Relaxed structures: Mo(110) on YF3(001) (β-YF3 structure)

The metal film is strained to fit the substrate, and the learned potential PET-MAD placed it. DFT then relaxed the substrate's upper half and the film's two nearest planes, with the rest of the film rigid.

The substrate's slab alone (48 F and 16 Y atoms), relaxed in r2SCAN+rVV10:
64
Lattice="6.3644 0 0 0 13.6768 0 0 0 28.0185" pbc="T T F"
F 2.522 0.232 5.5
F 2.521 3.185 5.501
F 2.522 7.071 5.5
F 2.521 10.023 5.501
F 0.271 5.128 6.167
F 0.271 11.967 6.167
Y 3.981 1.709 6.3
Y 3.981 8.547 6.3
Y 2.377 5.128 6.665
Y 2.377 11.966 6.665
F 6.081 1.709 6.825
F 6.081 8.548 6.825
F 4.338 3.858 6.897
F 4.338 6.398 6.897
F 4.338 10.697 6.897
F 4.338 13.237 6.897
F 1.156 3.779 8.04
F 1.156 6.478 8.039
F 1.156 10.618 8.04
F 1.156 13.316 8.039
F 3.018 1.71 8.199
Y 5.627 5.129 8.245
F 3.018 8.548 8.199
Y 5.627 11.967 8.245
Y 0.832 1.71 8.853
Y 0.832 8.548 8.853
F 3.321 5.129 8.955
F 3.321 11.967 8.955
F 5.308 0.432 9.094
F 5.308 2.987 9.094
F 5.308 7.271 9.094
F 5.308 9.825 9.094
F 2.146 0.429 10.251
F 2.146 2.99 10.251
F 2.146 7.268 10.251
F 2.146 9.828 10.251
F 0.238 5.129 10.382
F 0.238 11.968 10.382
Y 3.988 1.71 10.508
Y 3.988 8.548 10.508
F 6.201 1.709 11.141
Y 2.464 5.129 11.101
F 6.201 8.548 11.141
Y 2.464 11.967 11.101
F 4.366 3.786 11.297
F 4.366 6.471 11.297
F 4.366 10.625 11.297
F 4.366 13.31 11.297
F 2.905 1.709 12.525
F 1.178 3.856 12.462
F 1.178 6.401 12.461
F 2.905 8.548 12.525
F 1.178 10.694 12.462
F 1.178 13.24 12.461
Y 5.582 5.128 12.679
Y 5.582 11.967 12.679
Y 0.797 1.709 13.042
Y 0.797 8.548 13.042
F 3.479 5.129 13.181
F 3.479 11.967 13.181
F 5.708 0.233 13.842
F 5.707 3.185 13.842
F 5.708 7.071 13.842
F 5.707 10.024 13.842

The strained film alone (48 Mo atoms), relaxed in r2SCAN+rVV10:
48
Lattice="6.3644 0 0 0 13.6768 0 0 0 28.0185" pbc="T T F"
Mo 2.31 0.569 16.263
Mo 5.492 0.569 16.263
Mo 0.719 2.848 16.263
Mo 3.901 2.848 16.263
Mo 2.31 5.128 16.263
Mo 5.492 5.128 16.263
Mo 0.719 7.407 16.263
Mo 3.901 7.407 16.263
Mo 2.31 9.687 16.263
Mo 5.492 9.687 16.263
Mo 0.719 11.966 16.263
Mo 3.901 11.966 16.263
Mo 0.72 0.568 18.347
Mo 3.902 0.568 18.347
Mo 2.311 2.847 18.347
Mo 5.493 2.847 18.347
Mo 0.72 5.127 18.347
Mo 3.902 5.127 18.347
Mo 2.311 7.406 18.347
Mo 5.493 7.406 18.347
Mo 0.72 9.685 18.347
Mo 3.902 9.685 18.347
Mo 2.311 11.965 18.347
Mo 5.493 11.965 18.347
Mo 2.311 0.567 20.545
Mo 5.494 0.567 20.545
Mo 0.72 2.846 20.545
Mo 3.903 2.846 20.545
Mo 2.311 5.126 20.545
Mo 5.494 5.126 20.545
Mo 0.72 7.405 20.545
Mo 3.903 7.405 20.545
Mo 2.311 9.685 20.545
Mo 5.494 9.685 20.545
Mo 0.72 11.964 20.545
Mo 3.903 11.964 20.545
Mo 0.72 0.567 22.768
Mo 3.903 0.567 22.768
Mo 2.311 2.847 22.768
Mo 5.494 2.847 22.768
Mo 0.72 5.126 22.768
Mo 3.903 5.126 22.768
Mo 2.311 7.405 22.768
Mo 5.494 7.405 22.768
Mo 0.72 9.685 22.768
Mo 3.903 9.685 22.768
Mo 2.311 11.964 22.768
Mo 5.494 11.964 22.768
